Relaxed crystal structures

Y2H3 (P42/mcm), relaxed in r2SCAN:
{"group": "P4_2/mcm", "cell": {"a": 5.246, "c": 5.175}, "sites": [["Y", "4i", 0.2433, 0.2433, 0], ["H", "2b", 0, 0, 0.25], ["H", "4e", 0, 0.5, 0.25]]}

Y2TcH6 (Fm-3m), relaxed in r2SCAN:
{"group": "Fm-3m", "cell": {"a": 7.116}, "sites": [["Y", "8c", 0.25, 0.25, 0.25], ["Tc", "4a", 0, 0, 0], ["H", "24e", 0.2484, 0, 0]]}

Y2TcH6 (Fm-3m), relaxed in PBEsol:
{"group": "Fm-3m", "cell": {"a": 7.043}, "sites": [["Y", "8c", 0.25, 0.25, 0.25], ["Tc", "4a", 0, 0, 0], ["H", "24e", 0.2514, 0, 0]]}

LiY2TcH6 (Fm-3m), relaxed in r2SCAN:
{"group": "Fm-3m", "cell": {"a": 7.3}, "sites": [["Y", "8c", 0.25, 0.25, 0.25], ["Tc", "4a", 0, 0, 0], ["Li", "4b", 0.5, 0.5, 0.5], ["H", "24e", 0.2442, 0, 0]]}

Y2FeH6 (Fm-3m), relaxed in r2SCAN:
{"group": "Fm-3m", "cell": {"a": 6.925}, "sites": [["Y", "8c", 0.25, 0.25, 0.25], ["Fe", "4a", 0, 0, 0], ["H", "24e", 0.241, 0, 0]]}

Y2TcH6 (P-3m1), relaxed in PBEsol:
{"group": "P-3m1", "cell": {"a": 4.719, "c": 4.491}, "sites": [["Y", "2d", "1/3", "2/3", 0.7376], ["Tc", "1a", 0, 0, 0], ["H", "6i", 0.1729, 0.8271, 0.2453]]}

Y2TcH5 (I4mm), relaxed in r2SCAN:
{"group": "I4mm", "cell": {"a": 4.981, "c": 7.219}, "sites": [["Y", "4b", 0, 0.5, 0.25], ["Tc", "2a", 0, 0, 0.006], ["H", "8c", 0.2507, 0.2507, 0.0002], ["H", "2a", 0, 0, 0.2527]]}

Y2TcH6 (Fm-3m), no spin, relaxed in r2SCAN:
{"group": "Fm-3m", "cell": {"a": 7.116}, "sites": [["Y", "8c", 0.25, 0.25, 0.25], ["Tc", "4a", 0, 0, 0], ["H", "24e", 0.2483, 0, 0]]}

YZrNbH3 (P4/nmm), relaxed in r2SCAN:
{"group": "P4/nmm", "origin": 2, "cell": {"a": 3.493, "c": 12.819}, "sites": [["Y", "2c", 0.25, 0.25, 0.1071], ["Zr", "2c", 0.25, 0.25, 0.6958], ["Nb", "2c", 0.25, 0.25, 0.4475], ["H", "2a", 0.75, 0.25, 0], ["H", "4f", 0.75, 0.25, 0.2112]]}

YZr2H3 (P4/nmm), relaxed in r2SCAN:
{"group": "P4/nmm", "origin": 2, "cell": {"a": 3.495, "c": 13.791}, "sites": [["Y", "2c", 0.25, 0.25, 0.0995], ["Zr", "2c", 0.25, 0.25, 0.717], ["Zr", "2c", 0.25, 0.25, 0.4303], ["H", "2a", 0.75, 0.25, 0], ["H", "4f", 0.75, 0.25, 0.1964]]}

Y2Zr2TcH6 (I4/mmm), relaxed in r2SCAN:
{"group": "I4/mmm", "cell": {"a": 3.453, "c": 22.101}, "sites": [["Tc", "2a", 0, 0, 0], ["Zr", "4e", 0, 0, 0.4295], ["Y", "4e", 0, 0, 0.1872], ["H", "8g", 0, 0.5, 0.1271], ["H", "4d", 0, 0.5, 0.25]]}

Y2Zr2MoH6 (I4/mmm), relaxed in PBEsol:
{"group": "I4/mmm", "cell": {"a": 3.46, "c": 21.86}, "sites": [["Mo", "2a", 0, 0, 0], ["Zr", "4e", 0, 0, 0.4288], ["Y", "4e", 0, 0, 0.1874], ["H", "8g", 0, 0.5, 0.1274], ["H", "4d", 0, 0.5, 0.25]]}

YHfNbH3 (P4/nmm), relaxed in r2SCAN:
{"group": "P4/nmm", "origin": 2, "cell": {"a": 3.468, "c": 12.755}, "sites": [["Y", "2c", 0.25, 0.25, 0.1083], ["Hf", "2c", 0.25, 0.25, 0.6948], ["Nb", "2c", 0.25, 0.25, 0.4467], ["H", "2a", 0.75, 0.25, 0], ["H", "4f", 0.75, 0.25, 0.2137]]}
